Relaxed structures: Fm-3m Co2MnSi(110) on Pm-3m KZnF3(110)

1 cell of Co2MnSi(110) on 1 of KZnF3(110), with [1-10] along [001]; the film is strained by +2.4% and +2.4% in the plane and −2.6% along its normal. The learned potential PET-MAD placed the film on the substrate, for up to three pairs of terminations. DFT then relaxed up to 6 Å on each side of the interface, with the rest of the substrate held and the rest of the film rigid, and the same atoms of each slab alone.

The interface (12 Co, 21 F, 7 K, 6 Mn, 6 Si and 7 Zn atoms), relaxed in r2SCAN+rVV10:
59
Lattice="4.0344 0 0 0 5.7055 0 0 0 44.8" pbc="T T F"
F 2.018 4.292 6.938
K 4.034 5.515 8.015
F 4.032 2.564 8.097
Zn 2.015 2.871 8.155
F 2.017 1.279 9.349
F 2.014 4.135 9.697
F 0 0.022 10.944
Zn 2.017 5.703 10.94
K 0 2.811 10.97
F 2.017 1.426 12.375
F 2.017 4.279 12.375
K 0 0 13.801
F 0 2.853 13.801
Zn 2.017 2.853 13.801
F 2.017 1.426 15.228
F 2.017 4.279 15.228
F 0 0 16.654
Zn 2.017 0 16.654
K 0 2.853 16.654
F 2.017 1.426 18.081
F 2.017 4.279 18.081
K 0 0 19.507
F 0 2.853 19.507
Zn 2.017 2.853 19.507
F 2.017 1.426 20.933
F 2.017 4.279 20.933
F 4.033 0.037 22.339
K 4.033 2.841 22.335
Zn 2.016 5.695 22.363
F 2.015 4.141 23.64
F 2.014 1.341 23.917
K 4.031 5.679 25.063
F 4.031 2.76 25.196
Zn 2.014 2.862 25.269
F 2.012 4.605 26.19
Mn 2.004 4.564 28.185
Co 4.021 0.365 28.333
Co 4.021 3.036 28.271
Si 2.004 1.711 28.385
Co 2.004 0.267 30.236
Co 2.004 3.151 30.227
Si 4.021 4.555 30.171
Mn 4.021 1.716 30.254
Co 4.02 0.259 32.171
Si 2.003 1.708 32.16
Co 4.02 3.161 32.169
Mn 2.003 4.562 32.169
Co 2.003 0.282 34.107
Mn 4.02 1.708 34.107
Co 2.003 3.135 34.107
Si 4.02 4.561 34.107
Co 4.02 0.282 36.026
Si 2.003 1.708 36.026
Co 4.02 3.135 36.026
Mn 2.003 4.561 36.026
Co 2.003 0.282 37.944
Mn 4.02 1.708 37.944
Co 2.003 3.135 37.944
Si 4.02 4.561 37.944

The strained slab of Fm-3m Co2MnSi(110) alone (12 Co, 6 Mn and 6 Si atoms), relaxed in r2SCAN+rVV10:
24
Lattice="4.0344 0 0 0 5.7055 0 0 0 23.04" pbc="T T F"
Mn 1.991 4.489 6.593
Co 4.008 0.291 6.661
Co 4.008 2.982 6.661
Si 1.991 1.637 6.752
Si 4.008 4.489 8.543
Co 1.991 0.203 8.609
Mn 4.008 1.637 8.616
Co 1.991 3.071 8.609
Co 4.008 0.188 10.537
Si 1.991 1.637 10.536
Co 4.008 3.085 10.537
Mn 1.991 4.489 10.544
Co 1.991 0.21 12.479
Mn 4.008 1.637 12.479
Co 1.991 3.063 12.479
Si 4.008 4.489 12.479
Co 4.008 0.21 14.398
Si 1.991 1.637 14.398
Co 4.008 3.063 14.398
Mn 1.991 4.489 14.398
Co 1.991 0.21 16.317
Mn 4.008 1.637 16.317
Co 1.991 3.063 16.317
Si 4.008 4.489 16.317
